Relaxed structures: P6/mmm TiB2(10-11) on P63/mmc AuSn(0001)

5 cells of TiB2(10-11) on 4 of AuSn(0001), with [4-51-3] along [11-20]; the film is strained by +4.4% and −0.8% in the plane and −0.2% along its normal. The learned potential PET-MAD placed the film on the substrate, for up to three pairs of terminations. DFT then relaxed up to 6 Å on each side of the interface, with the rest of the substrate held and the rest of the film rigid, and the same atoms of each slab alone.

The interface (20 Au, 60 B, 20 Sn and 30 Ti atoms), relaxed in r2SCAN+rVV10:
130
Lattice="8.6686 0 0 -4.3343 7.5072 0 0 0 38.4" pbc="T T F"
Sn 2.16 1.251 6.846
Sn 6.495 1.251 6.846
Sn -0.007 5.005 6.846
Sn 4.328 5.005 6.846
Au 4.328 0 8.032
Au 8.662 0 8.032
Au 2.161 3.754 8.032
Au 6.495 3.754 8.032
Sn -0.003 2.502 9.48
Sn 4.331 2.502 9.48
Sn -2.17 6.256 9.48
Sn 2.164 6.256 9.48
Au 4.332 0 10.909
Au 8.666 0 10.909
Au 2.165 3.753 10.909
Au 6.499 3.753 10.909
Sn 2.167 1.251 12.318
Sn 6.501 1.251 12.318
Sn 0 5.005 12.318
Sn 4.334 5.005 12.318
Au 0 0 13.714
Au 4.334 0 13.714
Au -2.167 3.754 13.714
Au 2.167 3.754 13.714
Sn 4.33 2.454 15.13
Sn -0.047 2.572 15.084
Sn -2.222 6.24 15.128
Sn 2.176 6.279 15.154
Au 0.003 0.014 16.485
Au 2.251 3.785 16.456
Au -0.1 7.308 16.508
Au 6.314 3.897 16.614
Sn 6.291 1.326 17.637
Sn 2.274 1.329 17.854
Sn 0.629 5.177 18.287
Sn 5.236 5.477 18.71
Au 3.063 3.767 19.006
Au -0.181 0.726 19.058
Au -1.245 3.52 19.18
Au 4.389 0.269 19.311
B 0.205 1.698 20.94
B 3.664 4.731 20.889
B 1.056 6.205 20.898
B 2.774 0.199 20.951
B 6.202 3.183 20.998
Ti 6.626 0.894 21.222
Ti -1.183 5.404 21.24
Ti 4.028 2.372 21.261
Ti 1.397 3.872 21.254
Ti -3.745 6.843 21.291
B 1.788 1.472 21.511
B -0.832 2.957 21.536
B 5.236 4.464 21.548
B 2.646 5.985 21.47
B 0.041 7.452 21.576
B 4.954 0.958 22.901
B 2.348 2.46 22.89
B -0.259 3.958 22.892
B -2.858 5.452 22.915
B 3.214 6.962 22.877
Ti 0.118 1.574 23.241
Ti 3.57 4.588 23.229
Ti 0.98 6.088 23.242
Ti 2.719 0.086 23.256
Ti 6.186 3.086 23.265
B 6.547 0.71 23.559
B 3.94 2.213 23.568
B 1.335 3.711 23.563
B -1.264 5.21 23.57
B -3.866 6.709 23.577
B 1.032 0.181 24.938
B 7.105 1.68 24.935
B 4.501 3.186 24.935
B 1.902 4.686 24.932
B -0.698 6.187 24.934
Ti 4.869 0.811 25.263
Ti 2.265 2.314 25.262
Ti -0.332 3.815 25.263
Ti -2.937 5.316 25.267
Ti 3.129 6.815 25.261
B 0.019 1.425 25.603
B 6.087 2.926 25.603
B 3.487 4.427 25.603
B 0.886 5.929 25.603
B -1.714 7.43 25.603
B 3.195 0.921 26.952
B 0.595 2.422 26.952
B -2.006 3.924 26.952
B 4.062 5.425 26.952
B 1.462 6.926 26.952
Ti 0.956 0.045 27.291
Ti 7.024 1.546 27.291
Ti 4.423 3.047 27.291
Ti 1.823 4.549 27.291
Ti -0.778 6.05 27.291
B 4.785 0.672 27.613
B 2.185 2.173 27.613
B -0.416 3.675 27.613
B 5.652 5.176 27.613
B 3.052 6.677 27.613
B 7.952 0.153 28.98
B 5.352 1.655 28.98
B 2.751 3.156 28.98
B 0.151 4.657 28.98
B -2.45 6.159 28.98
Ti 3.111 0.775 29.285
Ti 0.51 2.276 29.285
Ti -2.09 3.778 29.285
Ti 3.978 5.279 29.285
Ti 1.377 6.781 29.285
B 6.942 1.405 29.654
B 4.342 2.907 29.654
B 1.741 4.408 29.654
B -0.859 5.91 29.654
B -3.46 7.411 29.654
B 1.441 0.885 31.112
B -1.16 2.386 31.112
B 4.908 3.888 31.112
B 2.308 5.389 31.112
B -0.293 6.891 31.112
Ti 5.237 1.456 31.278
Ti 2.637 2.957 31.278
Ti 0.036 4.459 31.278
Ti -2.564 5.96 31.278
Ti 3.504 7.462 31.278
B 3.076 0.712 31.566
B 0.475 2.214 31.566
B -2.126 3.715 31.566
B 3.942 5.217 31.566
B 1.342 6.718 31.566

The strained slab of P6/mmm TiB2(10-11) alone (60 B and 30 Ti atoms), relaxed in r2SCAN+rVV10:
90
Lattice="8.6686 0 0 -4.3343 7.5072 0 0 0 24" pbc="T T F"
B 2.75 0.166 6.707
B 0.15 1.667 6.707
B 6.217 3.169 6.707
B 3.617 4.67 6.707
B 1.016 6.171 6.707
Ti 6.665 0.94 6.977
Ti 4.064 2.442 6.977
Ti 1.463 3.943 6.977
Ti -1.137 5.445 6.977
Ti -3.738 6.946 6.977
B 1.782 1.492 7.183
B -0.819 2.993 7.183
B 5.249 4.495 7.183
B 2.649 5.996 7.183
B 0.048 7.498 7.183
B 4.963 0.997 8.6
B 2.363 2.498 8.6
B -0.238 3.999 8.6
B -2.838 5.501 8.6
B 3.23 7.003 8.6
Ti 2.727 0.126 8.993
Ti 0.127 1.628 8.993
Ti 6.194 3.129 8.993
Ti 3.594 4.63 8.993
Ti 0.993 6.132 8.993
B 6.551 0.744 9.29
B 3.951 2.245 9.29
B 1.35 3.747 9.29
B -1.25 5.248 9.29
B -3.851 6.75 9.29
B 1.047 0.219 10.661
B 7.115 1.72 10.661
B 4.514 3.222 10.661
B 1.914 4.723 10.661
B -0.687 6.225 10.661
Ti 4.88 0.853 10.986
Ti 2.28 2.354 10.986
Ti -0.321 3.856 10.986
Ti -2.922 5.357 10.986
Ti 3.147 6.858 10.986
B 0.032 1.463 11.329
B 6.1 2.965 11.329
B 3.499 4.466 11.329
B 0.899 5.967 11.329
B -1.702 7.469 11.329
B 3.208 0.959 12.677
B 0.607 2.461 12.677
B -1.993 3.962 12.677
B 4.075 5.464 12.677
B 1.474 6.965 12.677
Ti 0.968 0.083 13.017
Ti 7.036 1.585 13.017
Ti 4.436 3.086 13.017
Ti 1.835 4.588 13.017
Ti -0.765 6.089 13.017
B 4.798 0.71 13.338
B 2.197 2.212 13.338
B -0.403 3.713 13.338
B -3.004 5.215 13.338
B 3.064 6.716 13.338
B 7.965 0.192 14.705
B 5.364 1.693 14.705
B 2.764 3.195 14.705
B 0.163 4.696 14.705
B -2.438 6.197 14.705
Ti 3.123 0.814 15.01
Ti 0.523 2.315 15.01
Ti -2.078 3.816 15.01
Ti 3.99 5.318 15.01
Ti 1.39 6.819 15.01
B 6.955 1.444 15.379
B 4.354 2.945 15.379
B 1.754 4.447 15.379
B -0.847 5.948 15.379
B -3.447 7.45 15.379
B 1.453 0.923 16.837
B -1.148 2.425 16.837
B 4.92 3.926 16.837
B 2.32 5.428 16.837
B -0.281 6.929 16.837
Ti 5.25 1.495 17.004
Ti 2.649 2.996 17.004
Ti 0.049 4.497 17.004
Ti -2.552 5.999 17.004
Ti 3.516 7.5 17.004
B 3.088 0.751 17.291
B 0.487 2.252 17.291
B -2.113 3.754 17.291
B 3.955 5.255 17.291
B 1.354 6.757 17.291

The interface (20 Au, 60 B, 20 Sn and 30 Ti atoms), relaxed in r2SCAN+rVV10:
130
Lattice="8.6686 0 0 -4.3343 7.5072 0 0 0 38.4" pbc="T T F"
Au 2.161 3.743 6.668
Au 6.495 3.743 6.668
Au -0.006 7.496 6.668
Au 4.328 7.496 6.668
Sn 2.162 1.244 7.839
Sn 6.497 1.244 7.839
Sn -0.005 4.998 7.839
Sn 4.33 4.998 7.839
Au 0.003 0.003 9.477
Au 4.337 0.003 9.477
Au -2.165 3.757 9.477
Au 2.17 3.757 9.477
Sn 0.002 2.504 10.836
Sn 4.337 2.504 10.836
Sn -2.165 6.258 10.836
Sn 2.169 6.258 10.836
Au 0 0 12.276
Au 4.334 0 12.276
Au -2.167 3.754 12.276
Au 2.167 3.754 12.276
Sn 2.167 1.251 13.672
Sn 6.501 1.251 13.672
Sn 0 5.005 13.672
Sn 4.334 5.005 13.672
Au -4.221 7.455 15.036
Au 2.226 3.73 15.064
Au 6.446 3.812 15.118
Au 4.331 0 15.16
Sn -0.031 2.554 16.286
Sn 2.164 6.32 16.297
Sn 4.204 2.407 16.501
Sn -2.035 6.33 16.681
Au 8.559 0.111 17.772
Au 6.318 3.482 17.92
Au 2.188 4.05 17.885
Sn 1.698 1.68 19.003
Sn -0.192 4.786 18.954
Sn 4.486 5.155 18.965
Au -0.553 7.503 19.118
Sn 6.382 0.918 19.236
B 4.434 1.081 21.073
B -0.738 4.07 21.119
B 5.303 5.595 21.126
B 2.692 7.035 21.136
B 1.839 2.567 21.165
Ti 5.706 3.207 21.381
Ti 0.501 6.217 21.447
Ti 2.192 0.188 21.479
Ti -0.379 1.701 21.463
Ti 3.038 4.705 21.454
B 6.016 0.808 21.738
B 3.448 2.338 21.663
B 0.84 3.813 21.725
B -1.784 5.315 21.69
B 4.292 6.838 21.694
B 0.521 0.291 23.099
B 6.595 1.808 23.081
B 4.005 3.302 23.066
B 1.397 4.797 23.101
B -1.209 6.294 23.084
Ti 4.35 0.927 23.424
Ti 1.764 2.415 23.442
Ti -0.834 3.936 23.421
Ti 5.215 5.426 23.422
Ti 2.627 6.942 23.441
B 5.59 3.06 23.742
B 2.119 0.044 23.762
B -0.482 1.554 23.759
B 2.991 4.554 23.756
B 0.382 6.052 23.76
B 2.684 1.021 25.127
B 0.081 2.527 25.124
B 6.151 4.029 25.118
B 3.55 5.527 25.125
B 0.947 7.033 25.122
Ti 6.511 1.661 25.446
Ti 3.918 3.156 25.447
Ti 0.444 0.153 25.456
Ti 1.314 4.658 25.453
Ti -1.288 6.157 25.453
B 4.267 0.767 25.791
B 1.667 2.268 25.791
B -0.934 3.77 25.791
B 5.134 5.271 25.791
B 2.534 6.773 25.791
B 7.443 0.263 27.14
B 4.843 1.765 27.14
B 2.242 3.266 27.14
B -0.358 4.768 27.14
B -2.959 6.269 27.14
Ti 2.603 0.888 27.48
Ti 0.003 2.39 27.48
Ti 6.071 3.891 27.48
Ti 3.47 5.393 27.48
Ti 0.87 6.894 27.48
B 0.365 0.014 27.801
B 6.433 1.516 27.801
B 3.832 3.017 27.801
B 1.232 4.519 27.801
B -1.369 6.02 27.801
B 0.931 0.997 29.168
B 6.999 2.498 29.168
B 4.399 4 29.168
B 1.798 5.501 29.168
B -0.802 7.003 29.168
Ti 7.359 0.117 29.473
Ti 4.758 1.619 29.473
Ti 2.158 3.12 29.473
Ti -0.443 4.622 29.473
Ti -3.043 6.123 29.473
B 2.522 0.748 29.842
B -0.079 2.249 29.842
B 5.989 3.751 29.842
B 3.389 5.252 29.842
B 0.788 6.753 29.842
B 5.689 0.227 31.3
B 3.088 1.729 31.3
B 0.488 3.23 31.3
B -2.113 4.732 31.3
B 3.955 6.233 31.3
Ti 0.817 0.798 31.466
Ti 6.885 2.3 31.466
Ti 4.284 3.801 31.466
Ti 1.684 5.303 31.466
Ti -0.917 6.804 31.466
B 7.324 0.055 31.754
B 4.723 1.556 31.754
B 2.123 3.058 31.754
B -0.478 4.559 31.754
B -3.079 6.061 31.754
